Relaxed surfaces of GaSnSbO6 (P42nm)

Miller indices refer to the conventional cell with roughly a = 4.7 Å, c = 9.3 Å. A slab's termination, or an adsorbate's site, needn't be the most stable one. Unless it was free, the lattice is the bulk crystal's, which may come from another functional.

A (110) slab (8 Ga, 48 O, 8 Sb and 8 Sn atoms), relaxed in r2SCAN:
72
Lattice="6.5849 0 0 0 9.2848 0 0 0 26.7632" pbc="T T F"
O 0 0.044 7.049
O 0 3.053 7.069
O 0 6.134 7.06
Ga 0 4.623 8.082
Sb 0 1.544 8.246
Sn 0 7.703 8.22
O 2.059 1.481 8.303
O 4.526 1.481 8.303
O 2.048 4.693 8.283
O 4.536 4.693 8.283
O 2.095 7.74 8.346
O 4.49 7.74 8.346
Ga 3.292 0.002 8.641
Sn 3.292 3.068 8.557
Sb 3.292 6.204 8.612
O 0 3.072 9.588
O 0 0.045 9.652
O 0 6.181 9.69
O 3.292 0.037 10.518
O 3.292 6.155 10.522
O 3.292 3.1 10.552
Ga 0 0.009 11.591
Sn 0 3.093 11.61
Sb 0 6.197 11.63
O 1.312 1.512 11.712
O 5.273 1.512 11.712
O 1.314 4.687 11.71
O 5.271 4.687 11.71
O 1.253 7.747 11.736
O 5.332 7.747 11.736
Sb 3.292 1.558 11.831
Ga 3.292 4.639 11.864
Sn 3.292 7.741 11.878
O 3.292 0.069 13.121
O 3.292 3.097 13.058
O 3.292 6.137 13.113
O 0 0.069 13.642
O 0 3.097 13.705
O 0 6.137 13.65
Sb 0 1.558 14.932
Ga 0 4.639 14.899
Sn 0 7.741 14.885
O 2.039 7.747 15.027
O 4.546 7.747 15.027
O 1.98 1.512 15.051
O 4.605 1.512 15.051
O 1.978 4.687 15.053
O 4.607 4.687 15.053
Sb 3.292 6.197 15.134
Ga 3.292 0.009 15.173
Sn 3.292 3.093 15.154
O 0 0.037 16.245
O 0 3.1 16.211
O 0 6.155 16.241
O 3.292 0.045 17.111
O 3.292 6.181 17.073
O 3.292 3.072 17.175
Ga 0 0.002 18.123
Sn 0 3.068 18.206
Sb 0 6.204 18.151
O 1.197 7.74 18.417
O 5.387 7.74 18.417
O 1.234 1.481 18.46
Sb 3.292 1.544 18.517
O 5.351 1.481 18.46
O 1.244 4.693 18.48
O 5.341 4.693 18.48
Sn 3.292 7.703 18.543
Ga 3.292 4.623 18.682
O 3.292 0.044 19.714
O 3.292 3.053 19.695
O 3.292 6.134 19.703

A (100) slab (6 Ga, 36 O, 6 Sb and 6 Sn atoms), relaxed in r2SCAN:
54
Lattice="4.6563 0 0 0 9.2848 0 0 0 27.7632" pbc="T T F"
O 1.636 0.059 7
O 1.696 6.112 7.001
O 1.552 3.043 7.075
Ga 2.119 4.615 7.992
Sn 2.266 7.693 8.018
Sb 2.219 1.558 8.085
O 3.288 3.081 8.843
O 3.35 0.052 8.865
O 3.353 6.167 8.909
O 0.924 1.497 9.528
O 0.937 4.674 9.505
O 0.913 7.755 9.533
Sn 4.601 3.095 10.398
Sb 4.637 6.203 10.377
Ga 4.617 9.283 10.391
O 3.674 1.501 11.287
O 3.691 4.7 11.297
O 3.742 7.749 11.254
O 1.358 0.049 11.815
O 1.401 3.096 11.848
O 1.367 6.156 11.805
Sb 2.289 1.552 12.722
Ga 2.293 4.651 12.711
Sn 2.296 7.737 12.715
O 3.223 0.052 13.635
O 3.183 3.098 13.582
O 3.22 6.153 13.623
O 0.892 1.511 14.14
O 0.895 4.694 14.129
O 0.855 7.74 14.181
Sn 4.624 3.095 15.048
Sb 4.617 6.194 15.041
Ga 4.621 0.008 15.052
O 3.686 4.692 15.948
O 3.729 7.738 15.915
O 3.695 1.513 15.959
O 1.363 0.058 16.466
O 1.414 3.107 16.509
O 1.346 6.143 16.477
Sb 2.309 1.561 17.387
Ga 2.289 4.641 17.373
Sn 2.273 7.737 17.365
O 3.241 3.112 18.23
O 3.252 6.14 18.235
O 3.265 0.032 18.258
O 1.025 1.524 18.854
O 1.022 4.694 18.898
O 0.96 7.723 18.92
Sn 4.594 3.051 19.745
Sb 4.547 6.201 19.678
Ga 4.447 9.257 19.771
O 3.88 7.686 20.688
O 4.024 1.47 20.763
O 3.965 4.701 20.763

A (210) slab (10 Ga, 60 O, 10 Sb and 10 Sn atoms), relaxed in r2SCAN with the first 36 atoms held:
90
Lattice="9.2848 0 0 0 10.4117 0 0 0 25.2986" pbc="T T F"
Sb 1.547 1.041 10.676
Ga 4.645 1.041 10.676
Sn 7.729 1.041 10.676
O 1.503 2.931 11.305
O 4.686 2.929 11.305
O 7.735 2.987 11.324
O 0.044 7.7 11.522
O 6.146 7.699 11.524
O 3.093 7.681 11.58
Ga 0.002 4.165 11.717
Sn 3.086 4.165 11.717
Sb 6.189 4.165 11.717
O 0.044 0.629 11.912
O 3.093 0.648 11.854
O 6.146 0.63 11.909
O 7.735 5.343 12.109
O 1.503 5.398 12.128
O 4.686 5.401 12.129
Sb 1.547 7.288 12.758
Ga 4.645 7.288 12.758
Sn 7.729 7.288 12.758
O 1.503 9.178 13.388
O 4.686 9.176 13.387
O 7.735 9.234 13.406
O 0.044 3.536 13.604
O 6.146 3.535 13.607
O 3.093 3.516 13.662
Ga 0.002 0 13.799
Sn 3.086 0 13.799
Sb 6.189 0 13.799
O 3.093 6.896 13.936
O 0.044 6.876 13.994
O 6.146 6.877 13.992
O 1.503 1.234 14.21
O 4.686 1.236 14.211
O 7.735 1.178 14.192
O 1.458 0.94 6.864
O 4.694 0.853 6.929
O 7.693 0.828 7.022
O 0.048 5.605 7.355
O 3.067 5.616 7.386
O 6.139 5.616 7.376
Ga 9.264 1.843 7.546
Sn 3.037 1.932 7.502
Sb 6.202 1.909 7.569
O 4.678 3.231 7.773
O 7.733 3.17 7.812
O 1.502 3.25 7.896
Ga 4.63 5.148 8.298
Sn 7.712 5.147 8.443
Sb 1.551 5.151 8.469
O 4.695 7.245 8.992
O 1.473 7.233 9.062
O 7.753 7.243 9.106
O 0.037 1.382 9.439
O 3.096 1.356 9.477
O 6.129 1.397 9.457
Sn 3.071 8.271 9.649
Ga 0.005 8.252 9.707
Sb 6.206 8.268 9.683
O 0.041 4.831 9.841
O 3.075 4.873 9.798
O 6.17 4.818 9.862
O 7.729 9.516 9.94
O 4.696 9.569 9.932
O 1.499 9.563 9.951
Sb 1.558 3.088 14.905
Sn 7.707 3.084 14.928
Ga 4.649 2.999 15.029
O 1.473 5.08 15.664
O 4.714 5.06 15.738
O 7.749 5.136 15.667
O 3.08 9.692 15.73
O 6.145 9.723 15.652
O 0.046 9.767 15.701
Sn 3.077 6.253 15.835
Sb 6.21 6.322 15.829
Ga 9.282 6.287 15.782
O 0.055 2.747 16.082
O 3.069 2.791 16.067
O 6.151 2.76 16.092
O 1.483 7.393 16.548
O 7.726 7.419 16.514
O 4.683 7.423 16.556
Sb 1.554 9.335 16.989
Sn 7.681 9.455 17.02
Ga 4.616 9.349 17.082
O 3.052 9.326 18.179
O 0.05 9.428 18.21
O 6.097 9.495 18.175

A (201) slab (10 Ga, 60 O, 10 Sb and 10 Sn atoms), relaxed in r2SCAN with the first 37 atoms held:
90
Lattice="4.6563 0 0 0 19.1445 0 0 0 26.9288" pbc="T T F"
O 3.735 12.195 11.185
O 1.45 10.521 11.311
Ga 0 16.882 11.411
O 3.248 4.039 11.539
O 0.921 2.505 11.656
Sb 2.328 8.807 11.786
O 3.778 15.163 11.885
O 1.409 13.492 12.013
Sn 0 0.729 12.161
O 3.249 7.126 12.315
O 0.878 5.451 12.44
Ga 2.328 11.813 12.54
O 3.737 18.114 12.668
O 1.407 16.58 12.786
Sb 0 3.738 12.916
O 3.206 10.093 13.014
O 0.92 8.423 13.142
Sn 2.328 14.804 13.29
O 3.735 2.057 13.444
O 1.45 0.382 13.569
Ga 0 6.743 13.669
O 3.248 13.045 13.797
O 0.921 11.511 13.915
Sb 2.328 17.813 14.045
O 3.778 5.024 14.143
O 1.409 3.354 14.271
Sn 0 9.735 14.419
O 3.249 16.132 14.573
O 0.878 14.457 14.698
Ga 2.328 1.674 14.798
O 3.737 7.976 14.926
O 1.407 6.442 15.044
Sb 0 12.744 15.174
O 3.206 19.099 15.272
O 0.92 17.429 15.4
Sn 2.328 4.665 15.548
O 3.735 11.063 15.702
O 0.512 3.67 7.062
O 0.707 6.646 7.777
O 3.541 0.338 7.86
Sn 4.466 2.025 7.957
O 1.638 17.573 8.196
O 0.599 9.594 8.446
Sb 0.05 5.015 8.469
O 3.485 3.432 8.937
O 1.407 1.566 9.019
Ga 0.138 7.95 9.124
O 3.441 14.348 9.062
Sn 2.433 15.964 9.053
O 0.815 12.645 9.331
Sb 2.348 18.973 9.418
O 3.616 6.236 9.536
O 1.31 4.503 9.827
Sn 0.084 10.842 9.876
O 3.43 17.398 10.029
O 0.904 15.592 10.219
O 3.632 9.128 10.339
Ga 2.293 2.84 10.385
O 1.369 7.559 10.529
O 3.297 1.141 10.595
Sb 4.656 13.827 10.632
O 0.997 18.604 10.834
Sn 2.331 5.824 11.087
O 1.397 9.427 15.873
Ga 0.017 15.725 15.949
O 3.313 2.888 16.042
O 0.954 1.355 16.233
O 3.718 14.059 16.369
Sb 2.259 7.701 16.455
O 1.3 12.394 16.571
Sn 4.639 18.768 16.626
O 3.289 5.995 16.752
O 1.001 4.19 16.924
Ga 2.527 10.613 17.119
O 3.673 16.976 17.102
O 1.277 15.388 17.431
Sb 0.025 2.607 17.615
O 3.151 8.942 17.614
O 1.029 7.054 17.841
Sn 2.374 13.599 17.829
O 3.655 0.877 17.919
Ga 0.054 5.547 17.869
O 1.253 18.195 18.052
O 2.922 11.843 18.455
Sb 2.414 16.647 18.53
O 3.954 4.039 18.703
Ga 2.197 0.415 18.995
O 1.242 1.932 19.017
O 3.027 14.967 19.23
O 2.913 17.992 19.831
